Relaxed structures from a DFT study of interstitial Fe at the 90° Shockley partial in Si (Fd-3m)

They can include metastable forms and reference structures, such as a clean host or a free molecule. Learned potentials proposed many of the starting structures, and made any amorphous part.

The defect in the dipole's cell (FeSi576, charge +1, net moment 3 μB), relaxed in r2SCAN:
577
Lattice="18.8602 -18.9094 0.0129 21.0645 18.9094 -0.0214 0 0 15.3992" pbc="T T T"
Si 19.642 -16.153 0.04
Si 21.83 -15.357 0.032
Si 15.081 -12.981 0.029
Si 21.733 -13.003 0.018
Si 17.301 -12.196 0.026
Si 23.916 -12.184 0.009
Si 10.551 -9.856 0.026
Si 17.263 -9.831 0.015
Si 19.487 -9.053 0.007
Si 12.788 -9.044 0.005
Si 8.257 -5.885 0.018
Si 15.069 -5.891 0.002
Si 8.182 -3.512 0.008
Si 3.674 -2.762 0.037
Si 7.344 2.786 0.006
Si 34.028 2.752 0.042
Si 13.749 2.895 0.007
Si 29.372 3.41 0.048
Si 15.958 3.61 -0.006
Si 36.244 3.565 0.029
Si 29.378 5.816 0.028
Si 16.017 5.946 0
Si 22.62 5.902 -0.01
Si 18.226 6.718 -0.006
Si 24.866 6.671 -0.007
Si 31.621 6.654 0.017
Si 24.894 9.04 0.003
Si 18.243 9.066 0.007
Si 13.841 9.835 0.019
Si 27.13 9.82 0.019
Si 20.452 9.853 0.001
Si 20.414 12.209 0.013
Si 27.102 12.198 0.011
Si 15.989 12.985 0.027
Si 22.625 12.993 0.009
Si 22.529 15.352 0.017
Si 18.07 16.15 0.037
Si 34.756 -3.573 0.057
Si 30.442 -2.906 0.142
Si 3.349 -0.402 0.101
Si 36.613 -0.402 0.068
Si 1.084 0.395 0.062
Si 7.632 0.424 0.081
Si 34.357 0.397 0.081
Si 13.808 12.172 0.052
Si 13.35 0.614 0.253
Si 30.027 -0.615 0.482
Si 11.138 0.616 1.252
Si 27.772 -0.624 1.496
Si 11.717 -3.423 1.807
Si 23.315 0.394 1.801
Si 10.583 2.866 1.756
Si 25.026 -12.965 1.922
Si 20.634 -12.201 1.942
Si 13.913 -9.826 1.939
Si 20.592 -9.847 1.93
Si 27.185 -9.827 1.895
Si 22.799 -9.058 1.924
Si 29.406 -9.104 1.918
Si 16.149 -9.04 1.943
Si 29.395 -6.784 1.917
Si 16.171 -6.67 1.938
Si 22.816 -6.71 1.912
Si 9.433 -6.635 1.939
Si 18.416 -5.898 1.927
Si 25.03 -5.949 1.895
Si 11.685 -5.821 1.873
Si 25.092 -3.604 1.872
Si 18.515 -3.537 1.923
Si 27.311 -2.899 1.875
Si 14.054 -2.698 1.901
Si 20.765 -2.75 1.903
Si 21.044 -0.399 1.886
Si 16.748 0.406 1.943
Si 23.631 2.739 1.888
Si 4.079 2.757 1.947
Si 16.971 2.76 1.923
Si 25.932 3.477 1.87
Si 6.23 3.603 1.91
Si 19.198 3.552 1.915
Si 12.716 3.73 1.912
Si 19.298 5.908 1.919
Si 25.997 5.857 1.904
Si 32.78 5.884 1.946
Si 12.737 6.037 1.921
Si 14.949 6.747 1.924
Si 21.524 6.699 1.916
Si 8.345 6.76 1.856
Si 28.273 9.022 1.943
Si 14.949 9.076 1.938
Si 21.554 9.059 1.927
Si 23.781 9.842 1.927
Si 17.146 9.86 1.931
Si 17.105 12.206 1.943
Si 23.752 12.208 1.935
Si 19.3 12.997 1.939
Si 25.976 13.004 1.936
Si 19.2 15.349 1.948
Si 21.389 16.145 1.941
Si 16.334 -16.132 1.974
Si 18.535 -15.34 1.967
Si 18.428 -12.984 1.951
Si 13.946 -12.204 1.958
Si 9.433 -9.04 1.953
Si 31.577 -5.975 2.003
Si 4.829 -3.539 1.964
Si 33.675 -2.793 2.003
Si 7.053 -2.709 1.966
Si 14.53 -0.371 1.999
Si 4.479 0.41 2.021
Si 37.714 0.416 1.963
Si 30.618 2.664 1.973
Si 32.87 3.508 1.98
Si 28.258 6.616 1.952
Si 21.082 18.505 1.953
Si 31.522 -3.636 2.065
Si 33.411 -0.438 2.085
Si 6.792 -0.343 2.117
Si 31.166 0.318 2.274
Fe 28.973 0.817 3.028
Si 11.232 -0.341 3.461
Si 24.375 -0.442 3.695
Si 26.653 0.299 3.653
Si 9.471 3.678 3.693
Si 23.89 -9.855 3.847
Si 26.089 -9.075 3.826
Si 19.522 -6.694 3.847
Si 26.088 -6.747 3.828
Si 12.79 -6.626 3.83
Si 28.303 -6.042 3.834
Si 21.746 -5.906 3.837
Si 28.316 -3.731 3.824
Si 21.844 -3.551 3.821
Si 24.079 -2.784 3.801
Si 10.655 -2.648 3.755
Si 19.996 0.401 3.841
Si 27.039 2.65 3.799
Si 13.689 2.784 3.817
Si 20.28 2.752 3.834
Si 22.536 3.54 3.816
Si 15.904 3.56 3.843
Si 15.993 5.913 3.847
Si 22.633 5.904 3.832
Si 9.453 6.002 3.758
Si 18.208 6.697 3.842
Si 24.883 6.673 3.827
Si 11.645 6.769 3.843
Si 18.233 9.048 3.85
Si 11.639 9.088 3.849
Si 24.913 9.052 3.843
Si 19.654 -16.144 3.894
Si 21.839 -15.343 3.884
Si 15.097 -12.975 3.884
Si 21.738 -12.993 3.868
Si 17.315 -12.192 3.878
Si 23.93 -12.198 3.856
Si 10.548 -9.865 3.876
Si 17.274 -9.831 3.865
Si 19.496 -9.052 3.857
Si 12.78 -9.025 3.857
Si 15.053 -5.865 3.862
Si 8.319 -5.804 3.872
Si 34.796 -3.583 3.907
Si 15.124 -3.488 3.862
Si 8.305 -3.389 3.863
Si 3.65 -2.769 3.881
Si 17.418 -2.738 3.85
Si 3.333 -0.407 3.891
Si 17.724 -0.389 3.903
Si 36.719 -0.395 3.912
Si 1.1 0.405 3.881
Si 13.431 0.427 3.891
Si 34.501 0.424 3.934
Si 34.061 2.762 3.907
Si 7.297 2.888 3.861
Si 36.269 3.575 3.883
Si 29.385 5.769 3.879
Si 31.626 6.639 3.873
Si 13.85 9.834 3.866
Si 20.442 9.842 3.852
Si 27.152 9.853 3.856
Si 13.829 12.163 3.895
Si 20.407 12.198 3.861
Si 27.144 12.248 3.855
Si 16.01 12.979 3.874
Si 22.615 12.985 3.859
Si 22.513 15.342 3.864
Si 18.105 16.149 3.88
Si 30.453 -2.879 4.024
Si 29.44 3.321 3.955
Si 7.699 0.598 4.134
Si 30.017 -0.63 4.59
Si 9.905 0.603 5.127
Si 27.755 -0.595 5.506
Si 10.449 2.847 5.625
Si 27.194 -9.833 5.747
Si 25.098 -3.6 5.743
Si 11.705 -3.431 5.74
Si 27.311 -2.882 5.73
Si 20.785 -2.749 5.748
Si 21.107 -0.403 5.729
Si 23.376 0.388 5.675
Si 23.639 2.74 5.73
Si 25.928 3.492 5.738
Si 12.662 3.582 5.745
Si 25.995 5.867 5.747
Si 8.359 6.743 5.707
Si 16.335 -16.137 5.838
Si 18.536 -15.343 5.824
Si 18.43 -12.985 5.808
Si 25.025 -12.949 5.795
Si 13.956 -12.191 5.805
Si 20.636 -12.2 5.797
Si 13.921 -9.818 5.782
Si 20.594 -9.845 5.785
Si 22.802 -9.056 5.772
Si 29.399 -9.067 5.78
Si 9.431 -9.044 5.799
Si 16.156 -9.038 5.787
Si 16.181 -6.672 5.776
Si 22.819 -6.708 5.765
Si 29.396 -6.743 5.783
Si 9.43 -6.643 5.794
Si 31.599 -5.996 5.839
Si 18.426 -5.9 5.77
Si 25.032 -5.939 5.753
Si 11.678 -5.828 5.768
Si 4.811 -3.555 5.797
Si 18.532 -3.541 5.76
Si 33.712 -2.785 5.829
Si 7.02 -2.711 5.782
Si 14.014 -2.691 5.81
Si 33.492 -0.418 5.842
Si 4.309 0.404 5.848
Si 16.589 0.414 5.825
Si 37.783 0.419 5.827
Si 4.081 2.769 5.798
Si 16.959 2.756 5.768
Si 19.194 3.546 5.755
Si 32.898 3.532 5.84
Si 6.239 3.625 5.806
Si 12.706 5.927 5.752
Si 19.296 5.906 5.765
Si 32.799 5.899 5.802
Si 28.252 6.629 5.783
Si 14.915 6.705 5.771
Si 21.526 6.69 5.759
Si 14.933 9.046 5.787
Si 28.269 9.028 5.775
Si 21.553 9.051 5.772
Si 17.139 9.829 5.776
Si 23.78 9.829 5.77
Si 17.112 12.173 5.786
Si 23.746 12.196 5.779
Si 19.303 12.988 5.791
Si 25.967 12.989 5.779
Si 19.211 15.342 5.802
Si 21.402 16.145 5.798
Si 21.155 18.514 5.815
Si 31.582 -3.672 5.9
Si 6.52 -0.376 5.896
Si 14.267 -0.331 5.935
Si 30.692 2.665 5.921
Si 31.304 0.368 6.239
Si 9.808 -0.376 7.313
Si 26.763 0.34 7.488
Si 10.402 -2.683 7.599
Si 24.452 -0.414 7.586
Si 20.003 0.399 7.64
Si 27.045 2.69 7.65
Si 9.467 3.671 7.584
Si 9.444 5.993 7.633
Si 21.84 -15.347 7.738
Si 15.082 -12.987 7.737
Si 21.745 -12.99 7.722
Si 17.302 -12.195 7.731
Si 23.928 -12.164 7.712
Si 10.551 -9.857 7.727
Si 17.265 -9.831 7.717
Si 23.9 -9.822 7.7
Si 12.786 -9.045 7.707
Si 19.49 -9.049 7.709
Si 26.107 -9.043 7.672
Si 12.812 -6.66 7.678
Si 19.517 -6.688 7.7
Si 26.125 -6.703 7.678
Si 8.254 -5.885 7.717
Si 15.068 -5.89 7.701
Si 21.745 -5.901 7.689
Si 28.335 -5.934 7.699
Si 28.384 -3.587 7.7
Si 34.806 -3.63 7.729
Si 8.178 -3.512 7.708
Si 15.166 -3.525 7.693
Si 21.849 -3.542 7.679
Si 3.673 -2.763 7.742
Si 17.44 -2.75 7.683
Si 24.085 -2.755 7.663
Si 17.755 -0.402 7.678
Si 36.742 -0.407 7.746
Si 34.536 0.375 7.749
Si 20.275 2.75 7.675
Si 7.342 2.786 7.706
Si 13.75 2.894 7.704
Si 29.348 3.438 7.74
Si 22.532 3.535 7.662
Si 15.957 3.613 7.69
Si 36.246 3.56 7.746
Si 29.372 5.83 7.715
Si 22.626 5.895 7.681
Si 16.016 5.95 7.697
Si 11.647 6.737 7.67
Si 18.227 6.72 7.692
Si 24.874 6.659 7.68
Si 31.616 6.654 7.717
Si 24.896 9.031 7.694
Si 11.643 9.059 7.676
Si 18.243 9.068 7.706
Si 13.847 9.826 7.717
Si 27.132 9.812 7.705
Si 20.454 9.851 7.701
Si 20.415 12.206 7.716
Si 27.101 12.193 7.704
Si 16.015 12.946 7.71
Si 22.626 12.991 7.711
Si 22.528 15.349 7.723
Si 18.103 16.137 7.728
Si 19.655 -16.148 7.752
Si 3.358 -0.402 7.822
Si 1.102 0.399 7.802
Si 7.625 0.423 7.784
Si 34.041 2.714 7.769
Si 13.823 12.158 7.754
Si 30.596 -2.854 7.856
Si 13.348 0.613 7.949
Si 31.161 -0.623 8.394
Si 11.137 0.614 8.949
Si 11.717 -3.422 9.505
Si 33.324 -0.605 9.485
Si 27.591 -0.438 9.513
Si 23.301 0.392 9.504
Si 10.584 2.864 9.454
Si 25.027 -12.966 9.622
Si 20.632 -12.2 9.643
Si 13.893 -9.857 9.639
Si 20.595 -9.844 9.63
Si 27.185 -9.829 9.592
Si 16.132 -9.059 9.642
Si 29.402 -9.106 9.609
Si 22.803 -9.047 9.624
Si 29.393 -6.787 9.61
Si 16.162 -6.682 9.637
Si 22.826 -6.697 9.613
Si 9.432 -6.634 9.637
Si 18.408 -5.905 9.624
Si 25.041 -5.918 9.6
Si 11.684 -5.82 9.572
Si 25.127 -3.566 9.592
Si 18.51 -3.541 9.619
Si 20.76 -2.751 9.598
Si 27.342 -2.795 9.618
Si 14.055 -2.697 9.598
Si 21.035 -0.399 9.574
Si 16.755 0.407 9.629
Si 23.622 2.738 9.587
Si 16.976 2.762 9.616
Si 25.914 3.491 9.588
Si 6.232 3.602 9.612
Si 19.205 3.551 9.607
Si 12.718 3.727 9.608
Si 32.725 5.806 9.64
Si 19.3 5.909 9.616
Si 25.991 5.866 9.605
Si 12.74 6.033 9.616
Si 28.251 6.632 9.649
Si 14.951 6.745 9.625
Si 21.528 6.694 9.611
Si 8.344 6.759 9.554
Si 28.267 9.029 9.636
Si 14.95 9.073 9.642
Si 21.555 9.055 9.626
Si 23.783 9.835 9.623
Si 17.148 9.857 9.635
Si 23.751 12.202 9.636
Si 19.299 12.992 9.645
Si 25.976 12.996 9.635
Si 16.33 -16.146 9.686
Si 18.53 -15.346 9.673
Si 18.425 -12.989 9.654
Si 13.9 -12.249 9.656
Si 9.43 -9.037 9.651
Si 31.583 -6.022 9.715
Si 4.828 -3.545 9.667
Si 33.737 -2.898 9.673
Si 7.051 -2.711 9.668
Si 14.535 -0.37 9.69
Si 4.48 0.409 9.738
Si 37.682 0.399 9.713
Si 30.386 2.655 9.724
Si 4.082 2.756 9.652
Si 32.738 3.392 9.664
Si 17.105 12.2 9.653
Si 19.195 15.343 9.659
Si 21.384 16.141 9.65
Si 21.063 18.499 9.686
Si 31.567 -3.702 9.784
Si 6.792 -0.345 9.825
Si 29.769 0.357 9.959
Si 11.239 -0.341 11.158
Si 26.468 0.365 11.384
Si 9.474 3.674 11.391
Si 23.884 -9.862 11.545
Si 26.083 -9.085 11.523
Si 26.078 -6.759 11.524
Si 19.509 -6.705 11.544
Si 12.789 -6.628 11.527
Si 28.292 -6.063 11.526
Si 21.732 -5.912 11.534
Si 28.309 -3.757 11.521
Si 21.828 -3.557 11.519
Si 24.05 -2.769 11.504
Si 17.414 -2.739 11.546
Si 10.657 -2.647 11.454
Si 24.26 -0.413 11.462
Si 34.157 0.326 11.549
Si 19.98 0.402 11.532
Si 26.978 2.687 11.544
Si 13.693 2.784 11.515
Si 20.275 2.753 11.533
Si 22.528 3.542 11.517
Si 15.91 3.558 11.54
Si 15.996 5.911 11.548
Si 22.631 5.905 11.533
Si 9.453 5.997 11.454
Si 18.21 6.698 11.544
Si 24.88 6.679 11.532
Si 11.647 6.76 11.537
Si 11.639 9.076 11.538
Si 24.911 9.055 11.545
Si 19.65 -16.151 11.596
Si 21.836 -15.349 11.585
Si 15.061 -13.012 11.577
Si 21.734 -12.999 11.567
Si 17.286 -12.216 11.574
Si 23.926 -12.204 11.555
Si 10.546 -9.866 11.571
Si 17.258 -9.851 11.562
Si 19.482 -9.064 11.554
Si 12.775 -9.027 11.554
Si 15.05 -5.867 11.559
Si 8.319 -5.804 11.572
Si 34.783 -3.598 11.637
Si 15.122 -3.489 11.559
Si 8.307 -3.39 11.563
Si 3.646 -2.774 11.585
Si 3.32 -0.414 11.604
Si 17.713 -0.389 11.595
Si 36.502 -0.418 11.585
Si 1.079 0.397 11.606
Si 13.439 0.427 11.587
Si 33.975 2.703 11.574
Si 7.301 2.885 11.561
Si 36.204 3.53 11.57
Si 29.354 5.826 11.605
Si 31.606 6.64 11.566
Si 18.231 9.051 11.558
Si 13.849 9.82 11.576
Si 20.443 9.84 11.554
Si 27.151 9.852 11.559
Si 13.823 12.144 11.616
Si 20.403 12.198 11.568
Si 27.145 12.246 11.557
Si 15.999 12.968 11.59
Si 22.613 12.981 11.562
Si 22.507 15.338 11.571
Si 18.079 16.15 11.586
Si 30.433 -2.875 11.693
Si 29.306 3.432 11.658
Si 7.71 0.596 11.834
Si 29.824 -0.625 12.116
Si 9.915 0.604 12.826
Si 27.618 -0.655 13.113
Si 10.453 2.848 13.325
Si 27.188 -9.848 13.441
Si 25.004 -5.969 13.445
Si 25.051 -3.634 13.43
Si 11.707 -3.431 13.439
Si 27.256 -2.94 13.417
Si 20.765 -2.754 13.446
Si 21.036 -0.403 13.448
Si 23.263 0.406 13.401
Si 12.666 3.583 13.444
Si 8.357 6.732 13.403
Si 16.301 -16.152 13.518
Si 18.51 -15.359 13.514
Si 18.413 -13.001 13.5
Si 25.022 -12.956 13.492
Si 13.937 -12.206 13.498
Si 20.621 -12.215 13.492
Si 20.579 -9.86 13.481
Si 13.911 -9.829 13.477
Si 22.786 -9.074 13.468
Si 29.398 -9.098 13.47
Si 9.43 -9.044 13.497
Si 16.147 -9.047 13.484
Si 29.385 -6.784 13.465
Si 16.174 -6.68 13.473
Si 22.796 -6.729 13.459
Si 9.432 -6.644 13.493
Si 31.569 -5.99 13.542
Si 18.417 -5.906 13.468
Si 11.679 -5.828 13.466
Si 4.814 -3.557 13.497
Si 18.518 -3.547 13.458
Si 33.645 -2.779 13.546
Si 7.024 -2.713 13.481
Si 14.015 -2.691 13.509
Si 4.32 0.401 13.543
Si 16.59 0.413 13.526
Si 37.629 0.391 13.503
Si 4.082 2.765 13.496
Si 16.958 2.755 13.469
Si 23.603 2.75 13.452
Si 19.193 3.544 13.457
Si 25.884 3.519 13.456
Si 32.84 3.511 13.512
Si 6.239 3.62 13.503
Si 12.707 5.928 13.452
Si 19.296 5.904 13.467
Si 25.98 5.887 13.467
Si 32.776 5.884 13.49
Si 14.917 6.7 13.475
Si 21.525 6.69 13.461
Si 28.237 6.653 13.51
Si 14.933 9.041 13.496
Si 28.262 9.042 13.493
Si 21.553 9.051 13.474
Si 17.134 9.837 13.487
Si 23.78 9.83 13.474
Si 17.098 12.186 13.507
Si 23.747 12.195 13.481
Si 19.29 12.996 13.494
Si 25.969 12.987 13.481
Si 19.19 15.354 13.51
Si 21.384 16.145 13.5
Si 21.059 18.505 13.504
Si 31.516 -3.658 13.594
Si 6.529 -0.378 13.594
Si 33.231 -0.437 13.607
Si 14.267 -0.33 13.635
Si 30.604 2.683 13.56
Si 30.967 0.345 13.87
Si 9.815 -0.375 15.012
Si 26.679 0.321 15.091
Si 24.058 -2.766 15.349
Si 10.405 -2.683 15.299
Si 24.389 -0.419 15.261
Si 27.046 2.666 15.335
Si 9.469 3.672 15.284
Si 9.444 5.994 15.333
Si 23.879 -9.849 15.397
Si 26.083 -9.088 15.367
Si 26.079 -6.762 15.368
Si 12.812 -6.66 15.377
Si 19.51 -6.693 15.399
Si 28.291 -6.055 15.383
Si 21.736 -5.91 15.386
Si 28.298 -3.749 15.358
Si 21.829 -3.551 15.375
Si 15.164 -3.525 15.395
Si 17.438 -2.752 15.387
Si 17.737 -0.403 15.394
Si 19.977 0.402 15.366
Si 20.263 2.751 15.386
Si 22.514 3.544 15.378
Si 11.648 6.736 15.372
Si 11.641 9.058 15.378
